Relaxed crystal structures

Pd7Au5 (C2/m), relaxed in r2SCAN:
{"group": "C2/m", "cell": {"a": 8.969, "b": 3.981, "c": 11.33, "beta": 108.61}, "sites": [["Pd", "2a", 0, 0, 0], ["Pd", "4i", 0.3326, 0, 0.0821], ["Au", "4i", 0.6671, 0, 0.165], ["Au", "4i", 0.0009, 0, 0.2503], ["Pd", "4i", 0.334, 0, 0.3341], ["Pd", "4i", 0.6687, 0, 0.4182], ["Au", "2c", 0, 0, 0.5]]}

Ho2Pd2In (P4/mbm), relaxed in r2SCAN:
{"group": "P4/mbm", "cell": {"a": 7.675, "c": 3.642}, "sites": [["Ho", "4g", 0.1736, 0.6736, 0], ["Pd", "4h", 0.372, 0.872, 0.5], ["In", "2b", 0, 0, 0.5]]}

Zr8Pd3In (P4/mmm), relaxed in r2SCAN:
{"group": "P4/mmm", "cell": {"a": 3.332, "c": 22.417}, "sites": [["Zr", "2g", 0, 0, 0.1657], ["Zr", "2g", 0, 0, 0.3173], ["Zr", "2h", 0.5, 0.5, 0.0755], ["Zr", "2h", 0.5, 0.5, 0.4094], ["Pd", "1a", 0, 0, 0], ["Pd", "2h", 0.5, 0.5, 0.2419], ["In", "1b", 0, 0, 0.5]]}
